Relaxed structures: Zn3Sn on amorphous HfSiO4

The learned potential PET-MAD made the oxide and the electrode by melting and quenching. DFT then relaxed the atoms toward forces of 0.1 eV/Å.

A periodic stack of oxide and electrode (Hf19O76Si19Sn17Zn50), relaxed in r2SCAN:
181
Lattice="10.5 0 0 0 10.5 0 0 0 27.5577" pbc="T T T"
O 0.478 0.698 0.323
O 6.349 2.131 0.291
Si 9.523 1.494 0.449
O 1.557 8.72 0.539
O 5.23 8.842 0.52
O 8.009 8.611 0.904
O 10.384 6.069 1.02
Si 6.548 7.921 0.975
Hf 9.863 7.969 1.027
Hf 5.357 0.557 1.086
O 3.534 6.295 1.133
O 3.308 0.602 1.615
O 5.481 4.586 1.586
O 8.93 1.614 1.935
O 8.445 4.396 1.893
Si 4.03 5.105 2.096
Hf 1.603 10.032 2.134
Hf 6.814 3.317 2.181
O 3.007 3.836 2.215
Si 9.611 5.408 2.286
O 6.707 10.474 2.296
O 10.157 9.482 2.417
O 6.328 7.416 2.504
O 5.211 1.978 2.614
O 8.892 6.851 2.773
Hf 3.336 2.115 3.065
Hf 8.469 10.438 3.215
O 2.423 8.681 3.263
O 0.102 4.996 3.465
O 1.554 0.921 3.648
O 4.145 5.692 3.583
Si 7.535 7.358 3.597
O 6.647 3.796 4.117
O 7.933 8.783 4.164
O 7.215 6.295 4.741
Si 2.323 8.285 4.848
O 8.789 0.933 4.872
O 3.41 1.726 5.037
Si 3.805 5.813 5.147
O 0.986 7.403 5.083
Si 2.113 0.783 5.24
Si 6.577 4.905 5.286
Hf 0.583 5.481 5.308
O 3.578 7.408 5.408
O 2.461 4.993 5.542
O 9.81 3.551 5.648
O 2.353 9.726 5.612
O 5.099 5.207 5.898
O 1.023 1.345 6.262
Hf 9.638 1.633 6.454
O 7.454 4.507 6.589
Sn 5.894 10.048 6.836
Si 9.028 4.325 6.891
O 9.901 5.67 6.965
O 9.14 3.092 7.953
Zn 4.66 1.587 8.233
Sn 8.417 9.642 8.318
Zn 0.406 10.168 8.962
Sn 2.959 3.523 9.141
Zn 2.705 0.366 9.345
Zn 6.814 1.158 9.287
Zn 5.872 3.54 9.403
Zn 2.174 8.384 9.426
Sn 4.894 9.11 9.432
Sn 4.754 6.096 9.636
Zn 10.308 7.569 9.614
Zn 8.482 3.192 9.849
Zn 1.743 5.976 9.87
Zn 8.908 0.796 10.486
Zn 0.894 1.605 10.589
Sn 7.758 7.456 10.623
Zn 9.766 5.281 10.781
Zn 4.546 1.114 10.957
Zn 7.128 4.774 11.243
Zn 6.641 10.026 11.414
Zn 1.399 4.031 11.518
Sn 4.376 3.768 11.869
Sn 10.147 9.315 11.876
Zn 9.607 2.839 12.031
Sn 2.763 7.501 12.168
Zn 2.537 10.329 12.152
Zn 8.182 0.861 12.928
Zn 1.385 1.911 13.121
Zn 5.727 1.405 13.17
Zn 0.458 6.046 13.235
Zn 4.822 9.339 13.197
Zn 8.186 5.826 13.27
Zn 7.428 8.504 13.359
Sn 5.356 6.439 13.527
Zn 7.572 3.348 13.672
Zn 2.571 4.545 13.785
Zn 1.112 8.798 14.039
Zn 3.491 0.919 14.29
Zn 9.747 2.1 14.588
Zn 9.272 9.916 14.644
Zn 9.387 7.358 14.766
Zn 2.814 6.912 14.923
Sn 4.953 3.322 14.959
Zn 9.18 4.594 15.35
Zn 7.303 1.142 15.434
Zn 1.769 2.767 15.388
Zn 0.95 0.33 15.562
Zn 7.049 6.406 15.825
Zn 1.131 5.267 15.856
Zn 3.002 9.332 16.008
Zn 7.239 8.962 16.09
Zn 4.979 7.798 16.329
Zn 5.237 10.411 16.289
Zn 0.788 8.039 16.47
Zn 8.772 2.494 17.034
Zn 3.19 1.271 17.069
Zn 5.133 5.27 17.131
Zn 3.008 3.807 17.391
Zn 7.49 4.564 17.458
Sn 9.205 10.411 17.528
Sn 9.018 7.207 17.619
Sn 5.735 2.391 17.705
Zn 0.805 1.998 17.752
Sn 2.812 6.605 17.813
Sn 10.307 4.474 18.129
Sn 1.53 9.892 18.455
O 5.83 6.179 19.938
O 6.815 8.928 20.038
Si 6.602 7.405 20.598
O 4.335 0.109 21.254
O 2.665 5.712 21.298
O 8.02 6.895 21.26
O 5.3 3.782 21.451
O 9.893 8.848 21.502
Hf 4.609 5.663 21.576
O 0.054 6.299 21.646
Hf 6.09 9.864 21.613
O 5.525 7.753 21.838
Si 9.404 7.371 21.885
O 6.783 1.331 22.018
Si 1.345 5.489 22.202
O 2.013 9.864 22.194
Si 3.266 0.348 22.419
Si 6.168 2.876 22.433
O 0.929 3.958 22.378
O 2.748 1.842 22.63
O 10.29 1.21 22.669
O 7.679 3.486 22.74
Hf 0.283 9.765 22.99
O 7.423 9.355 23.067
Hf 8.515 1.831 23.327
O 4.474 5.561 23.525
O 9.247 7.597 23.615
Hf 1.285 2.584 23.721
O 1.61 6.081 23.729
O 4.072 10.387 23.824
O 5.478 2.632 23.878
Si 7.724 8.195 24.14
O 6.93 6.845 24.368
O 1.051 8.71 24.539
O 9.706 2.928 24.607
O 9.787 0.019 24.957
O 7.463 1.177 24.999
O 2.221 3.684 25.006
Hf 3.251 5.345 25.031
O 1.956 0.855 25.116
Hf 0.353 6.856 25.222
Si 3.493 0.243 25.298
O 7.699 9.019 25.553
Si 8.345 10.491 25.717
Hf 5.869 2.564 25.827
O 9.751 5.289 25.758
Si 9.155 3.808 25.893
O 7.502 3.982 25.854
Hf 6.247 5.808 25.89
O 4.856 4.277 26.02
O 4.513 6.844 25.97
O 4.564 1.024 26.238
O 3.052 9.464 26.219
O 2.017 6.591 26.255
Hf 0.967 9.835 26.286
O 10.117 8.23 26.582
O 8.533 0.425 27.235
O 9.561 2.907 27.191
Hf 3.407 7.702 27.38
O 6.725 6.649 27.536

A periodic stack of oxide and electrode (Hf19O76Si19Sn17Zn50), relaxed in r2SCAN:
181
Lattice="10.5 0 0 0 10.5 0 0 0 27.3431" pbc="T T T"
Hf 9.827 3.941 0.061
O 2.426 9.644 0.244
O 1.299 3.665 0.333
O 5.052 0.051 0.364
O 8.789 0.244 0.404
O 1.665 6.76 0.405
O 3.775 4.515 0.461
O 3.291 1.866 0.894
O 7.494 8.047 0.914
Hf 5.692 8.687 0.946
Si 2.716 3.43 1.021
Hf 1.111 8.587 1.185
Hf 8.547 6.541 1.545
O 9.798 2.354 1.621
Si 9.56 0.771 1.718
O 5.849 3.054 1.86
Hf 4.974 1.356 2.003
O 9.54 4.74 2.038
O 6.901 5.55 2.114
O 0.407 10.432 2.062
O 4.744 7.995 2.541
O 6.324 10.318 2.496
O 2.674 3.614 2.625
O 9.983 7.713 2.57
Si 6.4 4.226 2.876
O 8.701 0.69 3.109
O 2.4 9.092 3.102
Hf 9.546 3.382 3.523
O 7.619 3.49 3.639
Si 3.726 8.285 3.706
Si 7.459 10.258 3.654
O 4.276 1.286 3.847
O 7.949 8.726 3.876
O 1.017 2.068 4.039
Si 1.934 3.465 4.027
O 5.233 4.586 3.96
Hf 1.294 0.005 4.105
Si 9.467 8.16 4.081
O 0.765 4.585 4.169
O 3.142 6.991 4.488
O 10.344 9.372 4.667
O 4.426 9.207 4.875
O 6.979 0.45 5.017
O 9.456 6.846 4.998
O 3.045 3.573 5.176
Si 4.559 4.192 5.375
Hf 5.255 1.145 5.561
O 9.421 3.732 5.601
O 2.216 10.139 5.788
Hf 10.391 5.441 5.987
O 5.397 3.019 6.098
Si 3.148 6.59 6.081
O 4.357 5.522 6.288
Si 3.581 9.431 6.295
O 1.722 5.995 6.46
O 3.426 7.959 6.943
O 4.476 0.042 7.031
Zn 9.066 3.382 7.571
Zn 9.36 0.693 8.201
Sn 1.132 2.141 8.2
Zn 9.287 5.853 8.567
Zn 9.258 8.515 8.591
Zn 7.38 2.169 8.945
Sn 6.799 7.287 8.88
Zn 7.283 10.171 9.013
Zn 0.798 9.806 9.138
Zn 0.856 7.16 9.202
Sn 5.644 4.415 9.486
Zn 0.855 4.624 9.5
Zn 2.98 0.55 9.617
Zn 3.121 3.315 9.708
Zn 5.215 1.602 9.989
Zn 8.966 3.762 10.079
Zn 2.769 8.478 10.086
Zn 2.87 5.98 10.207
Sn 5.247 9.366 10.493
Zn 0.54 2.377 10.947
Sn 9.061 0.349 11.137
Sn 8.463 6.425 11.219
Zn 7.041 2.966 11.554
Zn 10.391 8.434 11.619
Zn 1.46 10.47 11.715
Zn 3.126 1.919 11.851
Zn 2.114 4.27 12.07
Sn 4.789 5.398 12.307
Zn 0.394 6.046 12.452
Zn 9.482 3.886 12.554
Zn 5.412 1.634 12.888
Sn 2.506 7.954 12.932
Zn 6.101 9.688 13.015
Zn 6.658 7.215 13.061
Zn 8.615 8.913 13.353
Zn 3.283 0.14 13.676
Sn 8.192 1.307 13.831
Sn 0.988 2.228 13.927
Zn 3.742 3.313 13.979
Zn 0.536 9.929 14.17
Sn 7.043 4.205 14.262
Zn 2.162 5.482 14.378
Zn 0.418 7.469 14.833
Zn 10.053 4.877 14.895
Sn 4.745 8.11 14.912
Zn 5.342 0.537 15.191
Sn 8.239 6.977 15.386
Zn 7.604 9.784 15.609
Zn 3.876 5.224 16.377
Zn 1.527 3.931 16.465
Zn 3.294 10.295 16.605
Zn 1.076 1.499 16.69
Sn 3.971 2.428 16.718
Zn 5.891 6.509 16.905
Sn 0.908 9.245 16.926
Zn 6.795 1.495 17.04
Sn 8.828 3.275 16.953
Zn 6.154 4.038 16.968
Zn 1.734 6.487 17.002
Zn 9.266 0.582 17.073
Zn 5.652 9.613 17.325
Zn 3.703 7.877 17.496
Zn 8.125 8.84 17.841
Zn 10.373 5.169 17.916
Zn 8.056 6.14 18.11
Zn 10.226 7.518 18.583
Sn 5.919 7.861 19.339
O 0.584 8.234 20.332
O 0.291 0.532 20.4
O 10.239 3.159 20.925
Si 0.212 9.602 21.144
O 4.899 2.358 21.234
O 7.759 4.174 21.215
O 9.933 5.834 21.221
Si 0.542 1.835 21.395
O 2.153 2.118 21.402
Si 9.323 4.373 21.572
O 9.261 9.123 21.789
Si 3.621 1.77 22.023
Hf 6.043 3.746 22.105
Hf 0.595 7.158 22.174
O 3.698 0.166 22.26
O 4.786 5.195 22.386
O 2.648 7.473 22.367
O 1.18 9.397 22.46
O 10.439 1.231 22.787
O 1.388 5.421 23.104
O 9.5 4.255 23.203
Hf 3.08 9.265 23.428
O 3.778 2.544 23.469
Hf 3.413 6.021 23.485
Hf 8.563 8.93 23.592
O 6.933 10.096 23.587
O 7.359 7.353 23.831
O 6.675 3.458 23.916
O 1.211 3.016 23.971
Si 0.421 4.383 23.958
O 10.172 7.553 24.014
O 4.629 7.677 24.046
Hf 0.648 1.201 24.624
Si 6.076 7.373 24.81
O 2.031 10.197 24.861
O 4.609 10.397 24.942
Si 3.467 2.988 24.994
Si 6.22 10.228 25.015
O 9.387 10.257 25.023
O 3.346 4.62 25.06
O 2.264 6.985 25.185
O 0.164 4.893 25.475
O 5.883 5.92 25.54
O 2.38 2.012 25.741
Hf 6.337 3.934 25.747
O 6.403 8.731 25.761
O 7.121 0.826 25.862
O 4.795 2.64 25.896
Hf 0.314 6.975 25.915
O 9.808 1.955 26.052
Si 8.719 0.715 26.193
Hf 3.398 0.43 26.559
O 7.899 3.645 26.815
Hf 3.299 6.153 26.791
O 10.397 8.544 27.026
O 9.383 6.014 27.181
O 4.513 7.546 27.211

A periodic stack of oxide and electrode (Hf19O76Si19Sn17Zn50), relaxed in r2SCAN:
181
Lattice="10.5 0 0 0 10.5 0 0 0 27.1022" pbc="T T T"
O 5.535 9.854 0.106
Hf 1.132 2.581 0.276
O 3.289 5.725 0.458
O 9.742 2.235 0.599
Hf 10.166 6.495 0.65
O 1.123 7.892 0.812
Si 2.031 9.224 0.785
O 8.025 10.005 1.009
O 5.442 7.417 1.262
Si 5.041 8.986 1.396
O 8.752 7.368 1.548
O 1.201 10.479 1.497
O 3.437 9.037 1.619
O 2.118 2.746 2.014
O 7.546 3.036 1.997
Hf 4.341 6.008 2.009
O 0.179 5.136 2.051
O 4.666 3.795 2.196
Si 6.245 3.685 2.719
Hf 8.115 8.87 2.694
O 5.919 9.472 2.672
Si 3.466 2.719 2.821
O 4.298 1.358 2.886
O 6.403 5.304 2.95
Si 0.552 10.475 3.032
O 9.949 9.328 3.213
O 10.323 1.388 3.363
O 3.199 6.587 3.47
Si 10.445 5.229 3.633
Hf 8.561 2.068 3.785
O 7.628 0.373 3.884
O 8.843 5.067 3.939
O 1.803 10.252 4.029
Hf 5.543 0.45 4.108
O 6.324 2.817 4.081
O 7.511 7.442 4.091
Si 7.426 5.869 4.222
O 0.613 6.596 4.202
O 3.23 3.336 4.311
O 0.64 3.997 4.475
Si 2.156 6.75 4.715
O 4.287 9.639 4.806
Si 2.735 9.66 5.207
Si 2.059 3.945 5.279
O 6.769 5.134 5.508
O 2.288 8.128 5.529
O 8.389 2.537 5.69
O 2.435 5.47 5.695
O 5.336 1.455 5.935
Hf 6.482 3.265 6.187
O 2.602 0.158 6.491
O 2.092 2.987 6.579
Hf 3.702 1.814 7.131
O 4.845 3.528 7.331
Sn 8.811 7.162 7.467
Zn 8.968 2.279 7.632
Sn 9.493 10.053 7.669
Zn 1.692 10.178 8.365
Zn 7.164 0.464 8.572
Zn 1.464 3.314 8.551
Sn 9.689 4.688 8.661
Sn 6.048 7.167 8.747
Zn 5.104 4.581 8.999
Sn 4.681 10.007 8.976
Zn 7.056 2.844 9.221
Zn 0.235 8.077 9.295
Zn 1.583 5.9 9.445
Zn 10.445 1.464 9.529
Zn 2.664 8.232 9.648
Zn 2.755 1.492 9.812
Zn 7.394 5.145 10.126
Zn 8.426 7.423 10.261
Zn 3.039 3.948 10.382
Zn 3.885 6.278 10.397
Zn 8.85 9.977 10.392
Zn 6.431 1.05 10.936
Zn 6.348 8.81 10.938
Zn 1.096 10.104 10.97
Zn 9.553 4.043 11.317
Zn 5.707 3.598 11.365
Zn 3.93 10.312 11.559
Zn 1.132 2.373 11.691
Zn 9.193 1.512 11.894
Zn 3.692 2.273 12.232
Zn 1.281 5.024 12.219
Sn 0.062 7.496 12.231
Zn 5.575 6.605 12.426
Sn 3.089 7.853 12.669
Zn 7.693 10.166 12.708
Zn 3.845 4.817 12.84
Zn 7.812 7.607 12.972
Sn 7.618 4.849 13.065
Zn 5.488 9.033 13.334
Sn 0.965 0.171 13.631
Sn 6.132 1.807 13.645
Zn 10.08 3.264 13.697
Zn 3.66 0.42 13.963
Zn 2.161 3.161 14.038
Zn 8.869 0.939 14.483
Zn 9.676 8.715 14.455
Zn 2.021 5.854 14.552
Zn 7.295 9.274 15.247
Sn 4.711 5.674 15.458
Zn 7.035 4.2 15.613
Zn 5.071 8.44 15.858
Zn 0.291 6.86 16.009
Zn 9.103 2.866 16.066
Zn 0.713 4.076 16.089
Zn 7.025 6.811 16.144
Zn 2.461 0.062 16.169
Sn 5.182 0.701 16.432
Zn 2.704 2.473 16.575
Sn 2.688 7.905 16.731
Zn 0.514 1.491 16.893
Zn 4.934 3.394 16.86
Zn 8.845 8.147 16.982
Zn 0.432 9.415 16.971
Sn 8.46 0.388 17.202
Sn 9.03 5.345 17.387
Sn 2.653 5.064 17.628
Sn 7.25 3.001 18.14
O 1.349 5.449 20.291
O 0.59 8.399 20.3
Si 0.679 6.841 20.782
O 3.444 0.488 20.897
O 8.821 9.756 20.921
O 6.157 10.113 20.859
O 9.63 6.424 20.98
O 0.783 0.3 21.282
O 2.009 2.728 21.335
Si 10.375 9.451 21.365
O 6.417 4.925 21.478
Si 4.652 10.09 21.54
Si 2.129 1.145 21.61
O 4.226 8.544 21.626
Si 7.412 9.364 21.606
O 7.203 7.761 21.838
Hf 8.031 5.874 21.934
Hf 1.675 4.559 22.133
O 1.646 6.965 22.161
O 3.52 5.24 22.277
O 8.812 4.165 22.782
O 10.242 8.765 22.838
O 4.832 0.251 23.023
O 8.213 1.444 22.98
Hf 5.236 4.523 22.999
Hf 3.655 7.343 23.082
O 7.23 9.702 23.222
O 2.315 1.048 23.302
O 0.128 2.438 23.288
Si 9.032 2.7 23.42
O 6.088 2.842 23.448
O 0.372 5.486 23.584
O 5.428 6.412 23.648
O 2.331 8.89 23.737
Hf 6.49 1.05 23.995
O 8.045 6.358 23.97
Hf 0.795 7.539 24.032
O 2.235 3.607 24.056
Si 1.47 2.189 24.164
Hf 6.708 7.964 24.16
O 4.792 8.647 24.512
O 2.565 6.559 24.699
Hf 3.476 10.163 24.768
Hf 9.374 5.169 24.905
O 8.795 3.114 25.014
O 4.591 4.23 25.082
O 4.67 1.389 25.283
O 1.273 1.573 25.613
O 10.209 6.908 25.665
Hf 2.745 4.928 25.835
O 7.402 8.692 25.823
O 7.361 0.853 25.896
Si 4.699 2.855 26.03
O 0.881 4.375 26.449
O 2.508 9.685 26.411
O 3.255 3.024 26.757
O 8.706 4.927 26.846
Si 7.144 9.982 26.787
O 6.048 3.048 26.88
Hf 8.094 2.984 26.982

A periodic stack of oxide and electrode (Hf19O76Si19Sn17Zn50), relaxed in r2SCAN:
181
Lattice="10.5 0 0 0 10.5 0 0 0 26.7748" pbc="T T T"
Hf 3.541 5.7 0.008
O 9.014 2.61 0.17
O 3.172 0.212 0.432
Hf 4.568 2.184 0.499
Si 0.063 2.4 0.557
O 6.348 3.044 0.628
O 9.541 7.295 0.596
O 0.372 0.82 0.757
Si 7.856 3.309 1.06
O 1.553 5.301 1.058
O 8.191 4.863 1.177
O 6.753 8.047 1.24
Hf 0.761 7.084 1.449
O 9.136 9.651 1.63
O 5.668 0.799 1.819
Si 2.875 9.938 1.834
O 1.298 9.218 1.853
O 3.316 2.633 1.974
O 3.966 8.791 2.049
Si 0.009 10.343 1.989
O 0.358 3.034 2.055
O 3.779 5.689 2.094
Hf 8.132 6.599 2.088
O 8.015 2.399 2.522
Hf 2.298 4.101 2.524
Si 6.566 1.586 2.902
O 9.967 6.51 2.973
O 2.749 0.414 3.099
Hf 5.575 8.912 3.251
O 10.492 0.575 3.428
O 7.234 5.543 3.538
Si 3.63 6.197 3.667
O 1.993 6.66 3.682
O 7.565 8.138 3.659
O 7.039 0.301 3.838
O 5.782 2.679 3.758
Hf 10.012 2.621 3.999
O 4.773 7.248 4.054
O 1.03 4.1 4.157
O 3.529 4.695 4.358
Si 3.304 0.403 4.64
O 4.659 10.025 4.581
O 9.192 4.365 4.841
Hf 0.308 5.957 4.823
Si 7.775 5.216 4.992
Si 8.413 8.228 5.038
O 9.988 8.635 4.964
O 3.502 1.921 5.207
Si 7.457 0.481 5.433
O 8.914 1.202 5.357
O 0.751 2.045 5.488
O 2.146 10.147 5.501
O 8.539 6.645 5.58
Hf 0.253 10.495 5.574
Hf 5.353 3.012 5.656
O 6.715 4.485 5.926
O 7.63 9.402 5.909
Hf 2.172 3.574 6.062
O 6.404 1.397 6.22
O 1.283 5.353 6.371
O 3.967 3.786 6.921
Sn 10.1 9.55 8.352
Zn 4.451 4.651 8.72
Zn 7.306 9.025 8.701
Sn 1.193 2.796 8.963
Zn 3.481 6.914 9.072
Zn 6.077 6.876 9.086
Zn 0.922 7.034 9.147
Zn 4.776 9.027 9.091
Zn 2.275 9.134 9.09
Zn 7.574 4.979 9.171
Zn 8.794 7.096 9.159
Sn 6.015 0.834 9.411
Sn 8.746 2.651 9.599
Zn 10.112 5.028 9.786
Zn 2.186 5.025 10.003
Zn 5.999 3.377 10.111
Zn 1.024 0.504 10.227
Zn 8.484 0.06 10.465
Zn 3.565 2.881 10.52
Zn 3.503 0.14 10.659
Zn 10.252 8.615 10.906
Zn 5.064 7.781 11.387
Zn 6.571 5.721 11.486
Zn 2.254 7.669 11.477
Zn 7.764 8.153 11.52
Zn 5.939 10.248 11.916
Sn 10.001 1.666 12.322
Sn 3.771 5.502 12.399
Zn 8.511 4.106 12.455
Sn 0.164 5.75 12.641
Zn 1.381 9.812 12.594
Zn 3.976 1.432 12.74
Sn 5.915 3.377 13.03
Zn 3.818 9.252 13.086
Sn 1.825 3.229 13.324
Zn 8.107 10.288 13.33
Zn 9.754 8.303 13.379
Zn 7.794 6.343 13.642
Zn 6.264 8.438 13.734
Zn 2.176 7.486 14.065
Zn 5.957 0.796 14.343
Zn 8.295 2.177 14.435
Zn 10.427 10.385 14.672
Zn 10.006 4.276 14.925
Sn 2.824 0.556 15.098
Sn 4.211 5.223 15.28
Zn 0.098 6.845 15.443
Zn 4.212 8.268 15.42
Zn 6.481 6.956 15.81
Zn 0.527 2.139 15.862
Zn 4.598 2.593 16.23
Zn 2.063 4.051 16.371
Zn 8.459 5.739 16.442
Zn 8.659 8.318 16.392
Zn 6.809 1.714 16.675
Zn 2.367 6.831 16.728
Zn 8.736 3.286 16.921
Zn 6.421 4.327 16.926
Zn 0.644 8.846 16.966
Sn 6.179 9.534 16.969
Sn 9.221 0.485 17.125
Zn 2.708 1.808 17.618
Sn 3.147 9.589 17.74
Sn 0.189 5.417 17.899
Sn 4.897 6.715 18.025
Zn 4.445 3.567 18.523
Sn 0.428 2.483 18.748
O 10.431 8.514 19.846
O 6.498 1.48 20.348
O 8.117 9.902 20.259
O 4.603 3.321 20.484
Si 9.569 9.545 20.805
Si 6.92 0.117 21.112
Si 5.979 2.777 21.181
O 0.41 6.099 21.186
Si 0.488 7.672 21.178
O 5.668 9.573 21.195
O 1.604 3.481 21.32
O 10.437 0.226 21.439
O 7.142 3.859 21.449
O 1.704 8.474 21.817
O 9.598 8.326 22.036
O 2.859 0.895 22.143
Hf 3.258 2.833 22.112
O 3.154 5.218 22.459
O 4.459 7.557 22.535
O 7.447 0.46 22.596
Hf 1.066 4.866 22.643
Si 5.543 8.757 22.598
O 5.369 2.379 22.668
Hf 1.414 10.305 22.727
O 6.979 8.122 22.925
Si 4.188 6.136 23.268
Hf 7.222 4.397 23.355
O 8.642 5.713 23.574
O 10.446 3.589 23.734
O 5.538 5.377 23.654
O 5.108 9.857 23.738
Hf 8.647 7.629 23.779
O 2.41 3.24 23.921
O 0.893 6.632 23.964
O 0.92 1.043 24.242
Hf 6.555 1.131 24.269
O 2.282 9.028 24.42
Si 1.002 2.633 24.514
O 7.369 2.878 24.524
O 3.396 6.545 24.706
Si 1.952 7.452 24.822
O 9.708 8.851 24.981
O 4.774 1.277 25.424
Hf 3.864 9.987 25.365
O 7.378 7.709 25.589
O 7.461 0.087 25.694
O 0.986 2.913 26.133
O 4.891 8.606 26.178
O 3.785 3.877 26.459
O 1.935 7.393 26.461
Hf 8.56 9.188 26.495
Si 6.075 7.589 26.57
O 5.47 6.133 26.696

A periodic stack of oxide and electrode (Hf19O76Si19Sn17Zn50), relaxed in r2SCAN:
181
Lattice="10.5 0 0 0 10.5 0 0 0 27.8689" pbc="T T T"
O 3.357 0.854 0.012
O 1.093 9.879 0.101
O 9.872 2.991 0.246
Hf 8.057 6.13 0.202
O 4.18 8.436 0.377
O 6.735 4.739 0.599
Si 5.415 3.878 0.9
O 4.027 4.828 0.985
O 9.081 0.107 1.199
Hf 0.629 6.779 1.397
O 2.723 6.769 1.606
O 7.289 7.41 1.75
Si 1.358 9.976 1.706
Hf 9.599 1.976 1.834
O 9.448 5.798 1.927
Hf 7.485 9.412 1.897
Si 4.283 8.99 1.969
O 5.624 9.936 2.026
O 1.429 4.716 2.173
Si 2.966 5.267 2.215
O 0.421 8.736 2.244
O 2.878 9.777 2.177
O 0.846 0.899 2.361
O 5.503 3.205 2.35
O 7.811 2.061 2.634
O 4.504 7.918 3.144
Si 6.775 3.076 3.369
O 0.953 6.775 3.54
O 10.287 2.913 3.569
O 7.432 4.554 3.582
O 3.632 5.008 3.641
O 8.489 8.723 3.584
Hf 7.609 6.543 3.664
Hf 0.061 4.965 3.833
Hf 10.312 8.254 4.289
Hf 1.132 1.578 4.36
O 2.982 1.984 4.447
O 1.099 9.946 4.559
O 6.219 2.425 4.729
O 9.309 6.383 4.705
O 6.384 7.077 5.022
O 1.479 4.535 5.13
O 4.207 9.908 5.144
Si 3.035 5.055 5.203
Hf 4.617 7.891 5.155
Hf 4.5 2.24 5.639
O 3.214 6.591 5.638
O 3.937 4.05 6.087
O 0.46 1.13 6.2
Si 0.888 10.064 6.232
O 10.375 8.79 6.336
Si 3.887 10.031 6.744
O 2.27 9.868 7.022
O 4.376 1.005 7.183
O 4.587 8.644 7.222
Zn 9.994 7.583 8.153
Sn 7.957 3.639 8.473
Zn 10.239 5.109 8.582
Zn 3.922 7.874 8.985
Zn 1.695 6.691 9.163
Sn 8.207 9.199 9.49
Zn 10.33 2.682 9.574
Zn 1.877 4.1 9.688
Zn 2.137 9.446 9.796
Zn 8.263 1.302 9.92
Zn 2.024 1.566 10.062
Sn 6.191 6.895 10.095
Zn 10.489 0.208 10.228
Zn 3.745 5.593 10.351
Sn 4.477 0.285 10.528
Zn 6.263 2.512 10.609
Zn 0.032 8.123 10.687
Zn 3.841 3.084 10.85
Sn 8.142 5.011 11.014
Zn 0.428 5.63 11.211
Zn 2.367 7.472 11.598
Zn 5.489 4.564 12.024
Zn 1.135 3.322 12.117
Sn 6.532 9.134 12.081
Zn 1.457 9.724 12.33
Zn 4.648 7.042 12.515
Zn 9.244 9.594 12.469
Zn 9.153 6.992 12.641
Zn 2.785 1.414 12.73
Sn 7.844 1.736 12.85
Zn 0.141 1.214 13.226
Zn 3.981 9.791 13.351
Zn 3.445 3.675 13.661
Zn 7.626 4.483 13.759
Sn 1.532 5.661 13.83
Zn 9.948 3.46 14.069
Zn 0.292 8.179 14.194
Zn 5.8 2.823 14.384
Zn 5.205 5.401 14.463
Sn 7.134 7.301 14.687
Zn 1.746 10.204 14.833
Zn 9.507 5.835 14.979
Sn 3.518 7.684 15
Sn 6.3 10.474 14.998
Zn 3.625 1.479 15.1
Zn 9.213 10.149 15.062
Zn 0.176 1.599 15.855
Zn 1.696 3.662 15.884
Zn 4.243 3.912 16.327
Zn 7.098 4.01 16.588
Zn 8.163 1.705 16.651
Zn 9.643 3.769 16.824
Zn 0.859 6.002 16.86
Zn 0.183 8.438 16.883
Zn 8.127 8.595 17.05
Zn 5.623 2.014 17.16
Zn 5.592 8.479 17.187
Zn 1.647 0.019 17.416
Zn 4.137 10.441 17.484
Sn 5.492 5.933 17.633
Zn 3.037 2.133 17.725
Sn 8.709 6.08 17.74
Sn 2.782 8.008 17.898
Zn 9.599 10.462 17.901
Sn 2.708 4.889 18.41
Sn 6.811 0.012 18.55
Sn 0.44 2.206 18.667
O 5.241 5.821 20.536
O 9.754 9.583 20.715
O 7.859 7.539 20.933
O 1.891 1.126 21.342
Hf 3.699 5.013 21.449
Hf 10.47 0.764 21.5
Si 9.201 8.272 21.475
O 10.37 7.167 21.614
O 3.698 3.08 21.665
O 7.74 4.467 21.715
Hf 6.743 6.131 21.796
O 9.286 2.279 21.892
O 2.082 5.934 21.976
Si 3.009 1.76 22.303
O 10.307 4.641 22.413
Si 8.972 3.741 22.459
Si 0.585 6.06 22.533
O 4.14 0.664 22.683
O 8.873 8.812 22.985
O 4.952 5.701 23.063
O 6.248 9.136 23.211
O 0.194 0.203 23.382
O 7.335 6.773 23.649
O 2.276 2.165 23.712
Si 7.55 8.351 23.754
Hf 5.398 0.194 24.039
O 6.756 1.568 23.973
O 8.479 3.601 24.06
O 0.588 6.465 24.116
O 3.153 4.486 24.239
Si 4.66 5.053 24.538
Si 7.096 2.942 24.734
O 5.797 3.907 24.734
Si 2.224 3.299 24.84
Si 0.508 10.403 24.896
O 0.706 3.675 25.158
O 7.772 8.882 25.311
O 2.075 10.418 25.267
O 10.489 8.918 25.51
O 4.512 1.012 25.706
O 4.476 5.88 25.919
O 5.232 9.156 25.882
O 10.077 0.796 25.967
Hf 0.448 6.963 25.963
O 7.695 2.736 26.211
Hf 9.566 3.436 26.221
O 2.871 2.966 26.299
O 2.41 7.901 26.268
Si 6.653 8.617 26.473
O 9.319 5.422 26.567
Hf 3.314 9.789 26.64
Si 3.98 1.975 26.905
O 6.746 7.096 26.951
Hf 9.586 9.764 27.228
Hf 3.424 6.639 27.413
O 1.449 5.973 27.466
O 5.149 2.822 27.603
O 7.435 9.477 27.656
O 9.795 7.694 27.756
